Relaxed structures from a DFT study of the reaction N-H* + Zr(NMe2)4 → N-Zr(NMe2)3* + HNMe2 (first ligand exchange) on β-Si3N4(0001) with 6.0 NH2 and 6.0 NH per nm²

They can include metastable forms and reference structures, such as a clean host or a free molecule. Learned potentials proposed many of the starting structures, and made any amorphous part.

A slab (C8H69N73Si45Zr), relaxed in r2SCAN+rVV10 with the first 60 atoms held:
196
Lattice="13.1581 0 0 -6.5791 11.3953 0 0 0 27.5" pbc="T T F"
H 10.907 0.976 6
H 6.859 1.361 6
H 1.971 1.461 6
H 4.328 4.775 6
H 0.28 5.159 6
H 8.55 5.26 6
H -2.251 8.573 6
H 6.859 8.958 6
H 1.971 9.058 6
H 4.546 1.866 6.36
H -0.657 2.727 6.36
H 9.269 3.005 6.359
H -2.033 5.664 6.36
H 5.922 6.525 6.36
H 2.689 6.803 6.359
H 4.546 9.463 6.36
H -0.657 10.323 6.36
H -3.89 10.602 6.359
N 8.772 0 7.197
Si 10.487 0.212 7.197
Si 7.731 1.379 7.197
Si 1.52 2.207 7.197
N -0.203 2.392 7.197
N 4.609 2.426 7.197
N 8.752 2.779 7.197
N 2.193 3.798 7.197
Si 3.908 4.011 7.197
Si 1.152 5.177 7.197
Si 8.099 6.006 7.197
N -1.97 6.225 7.197
N 6.376 6.191 7.197
N 2.173 6.577 7.197
N -4.386 7.597 7.197
Si -2.672 7.809 7.197
Si 7.731 8.975 7.197
Si 1.52 9.804 7.197
N -0.203 9.989 7.197
N 4.609 10.023 7.197
N -4.406 10.375 7.197
N 4.386 0 8.649
N 10.985 1.02 8.649
N 1.97 1.372 8.649
N 6.783 1.406 8.649
Si 5.059 1.591 8.649
Si -1.152 2.42 8.649
Si 9.251 3.586 8.649
N -2.193 3.799 8.649
N 4.406 4.818 8.649
N 0.203 5.205 8.649
N 8.549 5.171 8.649
Si -1.52 5.389 8.649
Si 5.427 6.218 8.649
Si 2.672 7.384 8.649
N 4.386 7.597 8.649
N -2.173 8.617 8.649
N 1.97 8.969 8.649
N 6.782 9.003 8.649
Si 5.059 9.188 8.649
Si -1.152 10.017 8.649
Si -3.908 11.183 8.649
N 8.77 0 10.119
Si 10.488 0.205 10.1
Si 7.739 1.391 10.099
Si 1.505 2.209 10.102
N -0.219 2.392 10.095
N 4.614 2.411 10.094
N 8.759 2.794 10.094
N 2.192 3.799 10.128
Si 3.913 3.996 10.1
Si 1.159 5.19 10.103
Si 8.086 6.005 10.101
N -1.96 6.211 10.095
N 6.36 6.189 10.096
N 2.18 6.593 10.097
N -4.384 7.595 10.127
Si -2.664 7.796 10.1
Si 7.74 8.984 10.1
Si 1.507 9.805 10.102
N -0.219 9.984 10.099
N 4.613 10.01 10.099
N -4.399 10.388 10.094
N 10.974 1.014 11.547
N 6.794 1.419 11.549
N 1.954 1.378 11.555
Si 5.076 1.583 11.554
Si -1.165 2.406 11.556
Si 9.249 3.602 11.556
N -2.19 3.801 11.649
N 4.41 4.796 11.555
N 0.218 5.22 11.559
N 8.531 5.175 11.555
Si -1.501 5.386 11.557
Si 5.414 6.201 11.555
Si 2.666 7.402 11.559
N -2.172 8.598 11.554
N 1.957 8.98 11.562
N 6.798 9.001 11.556
Si 5.078 9.179 11.552
Si -1.161 9.998 11.564
Si -3.909 11.202 11.552
N 4.387 7.592 11.653
N -2.19 11.391 11.65
N -0.161 2.405 12.94
N 4.566 2.446 12.936
N 8.751 2.734 12.939
N 6.421 6.209 12.938
N -2.009 6.254 12.939
N 2.177 6.523 12.943
N 4.585 10.068 12.924
N -4.408 10.329 12.934
Si 10.482 0.239 13.021
Si 7.725 1.368 13.008
Si 1.534 2.205 13.022
Si 3.896 4.013 13.015
Si 1.142 5.16 13.025
Si 8.118 6.001 13.021
Si -2.681 7.821 13.016
Si 7.737 8.961 13.01
Si 1.531 9.832 13.018
N -0.163 9.993 12.957
N 8.777 0.009 13.134
N 2.191 3.796 13.177
N 8.768 7.591 13.173
H 4.16 1.814 13.625
H 9.504 2.678 13.625
H -0.514 3.057 13.639
H -2.412 5.621 13.629
H 2.93 6.464 13.627
H -3.648 10.279 13.613
H 6.037 6.822 13.651
H -0.515 10.643 13.66
H 4.78 9.563 13.778
N 6.743 1.287 14.426
N 2.108 1.383 14.429
N 4.344 4.903 14.429
N 0.151 5.096 14.438
N 8.676 5.181 14.431
N -2.285 8.727 14.424
N 10.877 1.093 14.452
H 1.502 8.077 14.498
H 2.938 8.77 14.488
N 1.946 8.996 14.517
N 6.766 8.963 14.459
H 1.819 0.428 14.575
H 11.844 1.305 14.647
H 6.087 2.041 14.576
H 8.383 4.227 14.583
H 5.332 5.037 14.594
H -0.511 5.844 14.584
H -1.326 8.915 14.682
H 6.457 9.872 14.78
H -2.829 8.468 15.234
H 7.211 8.481 15.23
H 10.383 0.712 15.263
H 7.295 1.115 15.256
H 2.064 1.92 15.284
H 3.876 4.603 15.273
H 0.65 4.877 15.29
H 8.677 5.718 15.286
H 4.366 7.189 15.543
H 4.378 8.894 16.005
C 4.243 7.877 16.396
H -2.14 10.235 16.434
H 5.698 0.034 16.652
H -1.542 7.772 16.812
H 8.884 1.896 16.945
H 2.728 5.636 17.048
N -0.248 9.455 16.982
C -1.261 10.484 17.043
N 2.962 11.263 16.972
N 2.968 7.745 17.058
H 5.088 7.699 17.084
Zr 1.833 9.479 17.072
H 11.353 0.943 17.232
H 4.937 10.58 17.237
H 7.623 0.702 17.269
C 8.683 0.936 17.449
C 10.865 0.007 17.547
H 0.054 7.429 17.465
C -0.747 8.179 17.455
C 2.821 6.49 17.742
H -1.621 10.655 18.071
H 3.683 6.277 18.395
H 1.932 6.503 18.376
H 8.782 1.097 18.534
H -1.146 8.241 18.479
H 10.836 0.016 18.648
N 1.797 9.435 19.172
H 3.771 8.725 19.327
H -0.133 10.203 19.48
C 2.943 9.041 19.964
C 0.733 9.866 20.048
H 2.701 8.204 20.642
H 3.304 9.863 20.603
H 0.402 9.057 20.723
H 1.048 10.699 20.698

A slab (C8H69N73Si45Zr), relaxed in r2SCAN+rVV10 with the first 60 atoms held:
196
Lattice="13.1581 0 0 -6.5791 11.3953 0 0 0 27.5" pbc="T T F"
H 10.907 0.976 6
H 6.859 1.361 6
H 1.971 1.461 6
H 4.328 4.775 6
H 0.28 5.159 6
H 8.55 5.26 6
H -2.251 8.573 6
H 6.859 8.958 6
H 1.971 9.058 6
H 4.546 1.866 6.36
H -0.657 2.727 6.36
H 9.269 3.005 6.359
H -2.033 5.664 6.36
H 5.922 6.525 6.36
H 2.689 6.803 6.359
H 4.546 9.463 6.36
H -0.657 10.323 6.36
H -3.89 10.602 6.359
N 8.772 0 7.197
Si 10.487 0.212 7.197
Si 7.731 1.379 7.197
Si 1.52 2.207 7.197
N -0.203 2.392 7.197
N 4.609 2.426 7.197
N 8.752 2.779 7.197
N 2.193 3.798 7.197
Si 3.908 4.011 7.197
Si 1.152 5.177 7.197
Si 8.099 6.006 7.197
N -1.97 6.225 7.197
N 6.376 6.191 7.197
N 2.173 6.577 7.197
N -4.386 7.597 7.197
Si -2.672 7.809 7.197
Si 7.731 8.975 7.197
Si 1.52 9.804 7.197
N -0.203 9.989 7.197
N 4.609 10.023 7.197
N -4.406 10.375 7.197
N 4.386 0 8.649
N 10.985 1.02 8.649
N 1.97 1.372 8.649
N 6.783 1.406 8.649
Si 5.059 1.591 8.649
Si -1.152 2.42 8.649
Si 9.251 3.586 8.649
N -2.193 3.799 8.649
N 4.406 4.818 8.649
N 0.203 5.205 8.649
N 8.549 5.171 8.649
Si -1.52 5.389 8.649
Si 5.427 6.218 8.649
Si 2.672 7.384 8.649
N 4.386 7.597 8.649
N -2.173 8.617 8.649
N 1.97 8.969 8.649
N 6.782 9.003 8.649
Si 5.059 9.188 8.649
Si -1.152 10.017 8.649
Si -3.908 11.183 8.649
Si 10.49 0.202 10.099
Si 7.74 1.39 10.098
Si 1.506 2.209 10.1
N -0.218 2.391 10.093
N 4.617 2.413 10.093
N 8.762 2.792 10.094
N 2.193 3.8 10.127
Si 3.913 3.998 10.1
Si 1.16 5.191 10.1
Si 8.086 6.006 10.102
N -1.961 6.211 10.096
N 6.359 6.191 10.096
N 2.18 6.596 10.102
N -4.385 7.595 10.127
Si -2.664 7.796 10.103
Si 7.74 8.984 10.099
Si 1.506 9.803 10.106
N -0.219 9.983 10.096
N 4.614 10.008 10.1
N -4.399 10.387 10.092
N 2.192 11.393 10.124
N 10.98 1.008 11.549
N 1.958 1.376 11.55
N 6.798 1.419 11.545
Si -3.908 11.2 11.55
N 4.388 -0.001 11.642
Si 5.081 1.585 11.552
Si -1.162 2.405 11.555
Si 9.248 3.601 11.556
N 4.408 4.801 11.555
N 0.217 5.219 11.552
N 8.533 5.176 11.555
Si -1.503 5.387 11.558
Si 5.414 6.204 11.556
Si 2.658 7.403 11.57
N -2.172 8.598 11.558
N 1.949 8.979 11.575
N 6.797 9.002 11.553
Si 5.077 9.178 11.554
Si -1.167 10.002 11.556
N -2.19 3.799 11.652
N 4.382 7.593 11.662
N -0.154 2.401 12.933
N 4.572 2.45 12.933
N 8.746 2.733 12.937
N 6.422 6.213 12.938
N -2.011 6.255 12.943
N -0.174 10.008 12.946
N 4.588 10.069 12.929
N -4.406 10.327 12.932
Si 10.48 0.236 13.017
Si 7.718 1.369 13.014
Si 1.541 2.2 13.015
Si 3.902 4.015 13.015
Si 1.141 5.143 13.014
Si 8.119 6.004 13.02
N 2.161 6.526 12.963
Si -2.678 7.828 13.029
Si 7.734 8.961 13.01
Si 1.514 9.837 13.03
N 8.779 0.009 13.158
N 2.199 3.791 13.171
N 8.772 7.594 13.181
H 4.178 1.817 13.627
H 9.494 2.692 13.628
H -0.49 3.08 13.616
H -2.434 5.621 13.621
H 2.937 6.439 13.621
H 6.061 6.861 13.635
H -3.651 10.283 13.616
H -0.526 10.674 13.634
H 4.578 9.498 13.763
N 10.92 1.115 14.43
N 6.726 1.259 14.403
N 2.106 1.379 14.427
N 4.334 4.917 14.427
N 0.118 5.009 14.394
N 8.678 5.176 14.429
N -2.27 8.735 14.441
N 6.752 8.928 14.443
H -0.563 5.737 14.546
H 1.58 8.056 14.453
H 1.804 0.427 14.575
H 11.895 1.321 14.589
H 6.071 1.996 14.606
H 8.362 4.229 14.578
H 5.317 5.095 14.579
N 1.861 9.032 14.555
H -1.301 8.923 14.659
H 2.861 9.011 14.742
H 6.288 9.789 14.7
H 7.186 0.886 15.229
H 7.245 8.562 15.247
H 10.449 0.819 15.273
H 2.055 1.92 15.279
H 3.887 4.596 15.275
H 0.59 4.764 15.253
H 8.659 5.715 15.283
H -2.77 8.452 15.272
H 4.842 7.608 15.765
H 0.782 6.968 16.021
H 3.155 7.201 16.069
H -0.961 6.958 16.278
H 8.707 2.24 16.538
C 4.025 7.712 16.496
C 0.008 7.164 16.764
N 3.728 9.096 16.803
H 5.74 9.758 16.93
H 6.242 1.749 16.981
N 7.861 0.388 17.137
Zr 1.751 9.76 17.148
H 9.85 1.072 17.223
H 5.784 0.072 17.273
C 8.828 1.453 17.3
N 0.086 8.511 17.256
H 4.321 7.144 17.395
C 6.53 0.832 17.516
C 4.816 9.711 17.529
H 0.121 6.417 17.57
H 4.566 10.735 17.818
H -1.937 8.697 17.853
H 8.742 1.937 18.285
C -0.918 8.74 18.273
H 5.059 9.165 18.455
H 6.464 1.055 18.592
H -0.793 9.719 18.74
H 2.45 7.735 19.006
H -0.866 7.987 19.075
N 2.031 9.789 19.208
H 8.239 0.366 19.795
C 2.345 8.501 19.784
C 1.879 10.787 20.231
H 3.289 8.518 20.352
H 1.56 8.154 20.475
H 2.791 10.893 20.842
H 1.062 10.542 20.933

A slab (C8H69N73Si45Zr), relaxed in r2SCAN+rVV10 with the first 60 atoms held:
196
Lattice="13.1581 0 0 -6.5791 11.3953 0 0 0 27.5" pbc="T T F"
H 10.907 0.976 6
H 6.859 1.361 6
H 1.971 1.461 6
H 4.328 4.775 6
H 0.28 5.159 6
H 8.55 5.26 6
H -2.251 8.573 6
H 6.859 8.958 6
H 1.971 9.058 6
H 4.546 1.866 6.36
H -0.657 2.727 6.36
H 9.269 3.005 6.359
H -2.033 5.664 6.36
H 5.922 6.525 6.36
H 2.689 6.803 6.359
H 4.546 9.463 6.36
H -0.657 10.323 6.36
H -3.89 10.602 6.359
N 8.772 0 7.197
Si 10.487 0.212 7.197
Si 7.731 1.379 7.197
Si 1.52 2.207 7.197
N -0.203 2.392 7.197
N 4.609 2.426 7.197
N 8.752 2.779 7.197
N 2.193 3.798 7.197
Si 3.908 4.011 7.197
Si 1.152 5.177 7.197
Si 8.099 6.006 7.197
N -1.97 6.225 7.197
N 6.376 6.191 7.197
N 2.173 6.577 7.197
N -4.386 7.597 7.197
Si -2.672 7.809 7.197
Si 7.731 8.975 7.197
Si 1.52 9.804 7.197
N -0.203 9.989 7.197
N 4.609 10.023 7.197
N -4.406 10.375 7.197
N 4.386 0 8.649
N 10.985 1.02 8.649
N 1.97 1.372 8.649
N 6.783 1.406 8.649
Si 5.059 1.591 8.649
Si -1.152 2.42 8.649
Si 9.251 3.586 8.649
N -2.193 3.799 8.649
N 4.406 4.818 8.649
N 0.203 5.205 8.649
N 8.549 5.171 8.649
Si -1.52 5.389 8.649
Si 5.427 6.218 8.649
Si 2.672 7.384 8.649
N 4.386 7.597 8.649
N -2.173 8.617 8.649
N 1.97 8.969 8.649
N 6.782 9.003 8.649
Si 5.059 9.188 8.649
Si -1.152 10.017 8.649
Si -3.908 11.183 8.649
N 8.772 0 10.13
Si 10.493 0.2 10.102
Si 7.738 1.39 10.103
Si 1.506 2.208 10.102
N -0.219 2.391 10.095
N 4.619 2.413 10.095
N 8.76 2.792 10.094
N 2.193 3.798 10.132
Si 3.914 3.998 10.102
Si 1.159 5.189 10.102
Si 8.085 6.006 10.101
N -1.962 6.211 10.095
N 6.36 6.191 10.095
N 2.18 6.591 10.095
N -4.386 7.597 10.131
Si -2.665 7.797 10.101
Si 7.738 8.988 10.101
Si 1.506 9.805 10.102
N -0.219 9.989 10.094
N 4.617 10.009 10.094
N -4.397 10.389 10.095
N 4.388 0.001 11.65
N 10.99 0.999 11.557
N 1.954 1.377 11.557
N 6.798 1.423 11.558
Si 5.079 1.588 11.557
Si -1.164 2.405 11.557
Si 9.246 3.6 11.556
N 10.965 3.796 11.649
N 4.41 4.802 11.556
N 0.215 5.217 11.557
N 8.53 5.174 11.556
Si -1.505 5.383 11.555
Si 5.414 6.209 11.555
Si 2.664 7.402 11.556
N 4.384 7.598 11.649
N -2.167 8.599 11.556
N 1.949 8.974 11.556
N 6.795 9.017 11.555
Si 5.074 9.184 11.555
Si -1.162 10.005 11.556
Si -3.909 11.2 11.555
N -0.153 2.421 12.935
N 4.559 2.455 12.936
N 8.755 2.726 12.939
N -2.019 6.247 12.937
N 6.419 6.222 12.937
N 2.173 6.52 12.936
N -0.158 10.018 12.939
N 4.562 10.048 12.938
N -4.401 10.322 12.937
Si 10.477 0.226 13.026
Si 7.723 1.364 13.027
Si 1.54 2.209 13.019
Si 3.897 4.028 13.019
Si 1.143 5.159 13.019
Si 8.113 6.01 13.015
Si -2.683 7.82 13.015
Si 7.726 8.961 13.015
Si 1.538 9.807 13.023
N 8.772 0.001 13.19
N 2.193 3.799 13.189
N -4.387 7.597 13.181
H 4.15 1.822 13.621
H 9.518 2.675 13.614
H -0.499 3.09 13.622
H -2.438 5.615 13.618
H 2.929 6.479 13.619
H 6.081 6.9 13.619
H 4.137 9.412 13.613
H -3.644 10.275 13.618
H -0.494 10.706 13.613
N 10.931 1.122 14.421
N 6.719 1.305 14.422
N 2.098 1.375 14.43
N 4.341 4.928 14.43
N 0.142 5.094 14.431
N 8.668 5.173 14.423
N -2.237 8.721 14.421
N 6.723 8.898 14.422
N 2.095 8.964 14.416
H 8.354 4.22 14.534
H -1.255 8.931 14.531
H 6.054 9.648 14.531
H 1.783 0.424 14.559
H 11.907 1.331 14.561
H 6.046 2.044 14.561
H 5.323 5.127 14.56
H -0.524 5.842 14.56
H 1.787 8.014 14.556
H 10.437 0.936 15.286
H 7.13 0.98 15.29
H 2.024 1.909 15.285
H 3.913 4.599 15.284
H 0.642 4.89 15.285
H 8.579 5.696 15.283
H -2.643 8.385 15.284
H 7.222 8.719 15.283
H 2.17 9.486 15.28
H 9.997 3.207 16
H 4.294 8.614 16.005
H -1.196 10.886 16
H 8.335 2.798 16.446
H 0 9.642 16.38
H 4.897 10.187 16.54
C 9.354 2.889 16.832
C -0.594 10.454 16.81
C 4.4 9.273 16.876
H 11.873 1.857 17.027
H 2.134 7.765 17.016
H 5.559 1.707 17.143
N 6.849 0.05 17.415
N 9.794 1.63 17.39
N 3.117 9.591 17.464
H -1.293 10.019 17.543
H 9.369 3.695 17.584
H 5.061 8.767 17.597
C 6.091 1.168 17.942
C 11.167 1.685 17.854
C 2.383 8.409 17.872
Zr 2.232 11.347 18.046
H 11.455 0.74 18.336
H 6.752 1.893 18.434
H 1.433 8.685 18.352
H 11.318 2.486 18.594
H 2.949 7.801 18.593
H 5.343 0.849 18.684
N 8.859 0.081 20.115
H 8.644 2.172 20.079
H 2.544 9.434 20.528
C 8.704 1.348 20.796
C 2.416 10.385 21.051
H 7.794 1.378 21.416
H 9.556 1.557 21.463
H 1.536 10.29 21.706
H 3.291 10.519 21.708

A slab (C8H69N73Si45Zr), relaxed in r2SCAN+rVV10 with the first 60 atoms held:
196
Lattice="13.1581 0 0 -6.5791 11.3953 0 0 0 27.5" pbc="T T F"
H 10.907 0.976 6
H 6.859 1.361 6
H 1.971 1.461 6
H 4.328 4.775 6
H 0.28 5.159 6
H 8.55 5.26 6
H -2.251 8.573 6
H 6.859 8.958 6
H 1.971 9.058 6
H 4.546 1.866 6.36
H -0.657 2.727 6.36
H 9.268 3.005 6.359
H -2.033 5.664 6.36
H 5.922 6.525 6.36
H 2.69 6.803 6.359
H 4.546 9.463 6.36
H -0.657 10.323 6.36
H -3.89 10.602 6.359
N 8.772 0 7.197
Si 10.487 0.212 7.197
Si 7.731 1.378 7.197
Si 1.52 2.207 7.197
N -0.203 2.392 7.197
N 4.609 2.426 7.197
N 8.752 2.779 7.197
N 2.193 3.798 7.197
Si 3.908 4.011 7.197
Si 1.152 5.177 7.197
Si 8.099 6.006 7.197
N -1.97 6.225 7.197
N 6.376 6.19 7.197
N 2.173 6.577 7.197
N -4.386 7.597 7.197
Si -2.672 7.809 7.197
Si 7.731 8.975 7.197
Si 1.52 9.804 7.197
N -0.203 9.989 7.197
N 4.609 10.023 7.197
N -4.406 10.375 7.197
N 4.386 0 8.649
N 10.985 1.02 8.649
N 1.97 1.372 8.649
N 6.782 1.406 8.649
Si 5.059 1.591 8.649
Si -1.152 2.42 8.649
Si 9.251 3.586 8.649
N -2.193 3.798 8.649
N 4.406 4.818 8.649
N 0.203 5.205 8.649
N 8.549 5.171 8.649
Si -1.52 5.39 8.649
Si 5.427 6.218 8.649
Si 2.672 7.384 8.649
N 4.386 7.597 8.649
N -2.173 8.617 8.649
N 1.97 8.969 8.649
N 6.782 9.003 8.649
Si 5.059 9.188 8.649
Si -1.152 10.017 8.649
Si -3.908 11.183 8.649
N 8.772 0 10.132
Si 10.493 0.2 10.103
Si 7.738 1.391 10.103
Si 1.506 2.208 10.102
N -0.219 2.391 10.095
N 4.618 2.414 10.096
N 8.76 2.792 10.094
N 2.193 3.798 10.132
Si 3.914 3.998 10.103
Si 1.159 5.189 10.102
Si 8.085 6.006 10.102
N -1.963 6.211 10.095
N 6.36 6.191 10.095
N 2.18 6.591 10.095
N -4.386 7.597 10.132
Si -2.665 7.797 10.102
Si 7.738 8.988 10.101
Si 1.506 9.805 10.102
N -0.219 9.989 10.095
N 4.616 10.01 10.094
N -4.398 10.389 10.095
N 10.99 0.999 11.557
N 1.954 1.376 11.557
N 6.798 1.422 11.559
Si 5.079 1.589 11.558
Si -1.164 2.404 11.557
Si 9.246 3.6 11.556
N 10.965 3.796 11.65
N 4.409 4.803 11.557
N 0.215 5.217 11.556
N 8.53 5.174 11.556
Si -1.505 5.382 11.556
Si 5.413 6.209 11.556
Si 2.664 7.403 11.557
N 4.383 7.598 11.65
N -2.167 8.599 11.556
N 1.949 8.975 11.557
N 6.794 9.018 11.555
Si 5.074 9.185 11.555
Si -1.162 10.005 11.557
Si -3.909 11.199 11.556
N 4.389 0.001 11.65
N -0.153 2.42 12.935
N 4.56 2.457 12.936
N 8.755 2.726 12.94
N -2.02 6.246 12.937
N 6.418 6.221 12.938
N 2.172 6.52 12.936
N -0.158 10.017 12.94
N 4.562 10.048 12.938
N -4.4 10.322 12.937
Si 10.477 0.227 13.026
Si 7.723 1.364 13.028
Si 1.54 2.208 13.019
Si 3.896 4.029 13.02
Si 1.142 5.159 13.019
Si 8.113 6.009 13.016
Si -2.683 7.82 13.016
Si 7.726 8.961 13.015
Si 1.538 9.807 13.024
N 8.773 0.001 13.19
N 2.193 3.798 13.188
N -4.387 7.597 13.181
H 4.15 1.823 13.622
H 9.519 2.674 13.614
H -0.497 3.09 13.622
H -2.441 5.614 13.618
H 2.925 6.481 13.621
H 6.081 6.9 13.62
H 4.135 9.412 13.612
H -3.642 10.273 13.618
H -0.493 10.706 13.614
N 10.931 1.123 14.42
N 6.719 1.304 14.422
N 2.099 1.375 14.43
N 4.335 4.929 14.433
N 0.141 5.09 14.43
N 8.67 5.173 14.423
N -2.237 8.721 14.422
N 6.723 8.899 14.422
N 2.096 8.965 14.416
H 8.358 4.218 14.534
H -1.255 8.93 14.533
H 6.053 9.647 14.53
H 1.788 0.423 14.558
H 11.908 1.333 14.561
H 6.048 2.043 14.564
H 5.317 5.127 14.564
H -0.529 5.835 14.558
H 1.787 8.015 14.558
H 10.435 0.944 15.286
H 7.128 0.972 15.289
H 2.022 1.909 15.285
H 3.915 4.579 15.284
H 0.641 4.889 15.284
H 8.581 5.695 15.284
H -2.645 8.385 15.284
H 7.222 8.721 15.283
H 2.18 9.487 15.28
H 9.994 3.212 16.003
H 4.322 8.633 15.991
H -1.194 10.872 15.998
H 0.002 9.63 16.378
H 8.335 2.799 16.455
H 4.91 10.208 16.536
C 9.356 2.889 16.836
C -0.59 10.443 16.808
C 4.421 9.288 16.866
H 11.878 1.865 17.033
H 2.211 7.732 16.997
H 5.571 1.704 17.132
N 6.854 0.042 17.406
N 9.799 1.627 17.384
N 3.131 9.588 17.452
H -1.287 10.011 17.545
H 9.375 3.69 17.592
H 5.084 8.783 17.585
C 6.099 1.161 17.932
C 11.17 1.684 17.855
C 2.418 8.392 17.854
Zr 2.238 11.34 18.035
H 11.459 0.737 18.331
H 1.45 8.647 18.307
H 6.761 1.884 18.427
H 11.315 2.479 18.602
H 2.982 7.806 18.595
H 5.347 0.844 18.671
N 8.873 0.075 20.103
H 8.638 2.163 20.065
H 2.591 9.433 20.514
C 8.72 1.342 20.784
C 2.459 10.383 21.039
H 7.822 1.365 21.421
H 9.582 1.563 21.434
H 1.588 10.277 21.706
H 3.34 10.529 21.683

A slab (H45N69Si45), relaxed in r2SCAN+rVV10 with the first 60 atoms held:
159
Lattice="13.1581 0 0 -6.5791 11.3953 0 0 0 27.5" pbc="T T F"
H 10.907 0.976 6
H 6.859 1.361 6
H 1.971 1.461 6
H 4.328 4.775 6
H 0.28 5.159 6
H 8.55 5.26 6
H -2.251 8.573 6
H 6.859 8.958 6
H 1.971 9.058 6
H 4.546 1.866 6.36
H -0.657 2.727 6.36
H 9.268 3.005 6.359
H -2.033 5.664 6.36
H 5.922 6.525 6.36
H 2.69 6.803 6.359
H 4.546 9.463 6.36
H -0.657 10.323 6.36
H -3.89 10.602 6.359
N 8.772 0 7.197
Si 10.487 0.212 7.197
Si 7.731 1.378 7.197
Si 1.52 2.207 7.197
N -0.203 2.392 7.197
N 4.609 2.426 7.197
N 8.752 2.779 7.197
N 2.193 3.798 7.197
Si 3.908 4.011 7.197
Si 1.152 5.177 7.197
Si 8.099 6.006 7.197
N -1.97 6.225 7.197
N 6.376 6.19 7.197
N 2.173 6.577 7.197
N -4.386 7.597 7.197
Si -2.672 7.809 7.197
Si 7.731 8.975 7.197
Si 1.52 9.804 7.197
N -0.203 9.989 7.197
N 4.609 10.023 7.197
N -4.406 10.375 7.197
N 4.386 0 8.649
N 10.985 1.02 8.649
N 1.97 1.372 8.649
N 6.782 1.406 8.649
Si 5.059 1.591 8.649
Si -1.152 2.42 8.649
Si 9.251 3.586 8.649
N -2.193 3.798 8.649
N 4.406 4.818 8.649
N 0.203 5.205 8.649
N 8.549 5.171 8.649
Si -1.52 5.39 8.649
Si 5.427 6.218 8.649
Si 2.672 7.384 8.649
N 4.386 7.597 8.649
N -2.173 8.617 8.649
N 1.97 8.969 8.649
N 6.782 9.003 8.649
Si 5.059 9.188 8.649
Si -1.152 10.017 8.649
Si -3.908 11.183 8.649
N 8.772 0 10.132
Si 10.493 0.2 10.102
Si 7.738 1.39 10.102
Si 1.506 2.208 10.102
N -0.219 2.392 10.095
N 4.617 2.413 10.095
N 8.759 2.792 10.095
N 2.193 3.798 10.131
Si 3.914 3.999 10.102
Si 1.159 5.189 10.102
Si 8.085 6.006 10.102
N -1.962 6.212 10.095
N 6.36 6.19 10.095
N 2.181 6.591 10.095
N -4.386 7.597 10.132
Si -2.665 7.797 10.102
Si 7.738 8.987 10.102
Si 1.506 9.805 10.102
N -0.219 9.989 10.095
N 4.617 10.01 10.095
N -4.399 10.389 10.095
N 4.386 0 11.649
N 10.99 1.003 11.556
N 1.952 1.376 11.556
N 6.795 1.419 11.556
Si 5.075 1.587 11.556
Si -1.163 2.408 11.557
Si 9.246 3.602 11.556
N -2.193 3.798 11.649
N 4.411 4.801 11.556
N 0.215 5.218 11.556
N 8.531 5.175 11.556
Si -1.504 5.385 11.556
Si 5.416 6.207 11.556
Si 2.667 7.4 11.557
N 4.386 7.597 11.65
N -2.168 8.6 11.556
N 1.952 8.973 11.556
N 6.795 9.016 11.557
Si 5.075 9.184 11.557
Si -1.163 10.005 11.556
Si -3.912 11.198 11.556
N -0.157 2.42 12.938
N 4.562 2.453 12.938
N 8.753 2.725 12.938
N 6.422 6.218 12.938
N -2.017 6.251 12.938
N 2.174 6.523 12.938
N -0.157 10.016 12.938
N 4.563 10.05 12.939
N -4.405 10.321 12.938
Si 10.476 0.227 13.019
Si 7.723 1.363 13.019
Si 1.537 2.209 13.019
Si 3.897 4.026 13.019
Si 1.144 5.161 13.019
Si 8.116 6.007 13.019
Si -2.682 7.824 13.019
Si 7.723 8.959 13.019
Si 1.537 9.806 13.019
N 8.772 0 13.184
N 2.193 3.799 13.184
N -4.386 7.597 13.184
H 4.145 1.82 13.62
H 9.51 2.679 13.619
H -0.496 3.099 13.62
H -2.435 5.618 13.62
H 2.93 6.479 13.621
H 6.082 6.896 13.62
H 4.147 9.417 13.621
H -3.648 10.277 13.62
H -0.497 10.694 13.62
N 10.915 1.13 14.426
N 6.722 1.292 14.427
N 2.099 1.377 14.427
N 4.337 4.927 14.427
N 0.142 5.091 14.427
N 8.677 5.175 14.427
N -2.242 8.726 14.427
N 6.723 8.89 14.428
N 2.098 8.974 14.427
H 1.787 0.426 14.56
H 11.893 1.34 14.563
H 6.055 2.038 14.562
H 8.365 4.224 14.56
H 5.317 5.133 14.56
H -0.526 5.837 14.558
H 1.785 8.024 14.563
H -1.262 8.93 14.561
H 6.057 9.637 14.562
H 10.478 0.817 15.282
H 7.216 1.077 15.282
H 2.033 1.912 15.282
H 3.907 4.603 15.282
H 0.639 4.883 15.282
H 8.612 5.71 15.282
H -2.673 8.402 15.282
H 7.219 8.677 15.281
H 2.038 9.51 15.282
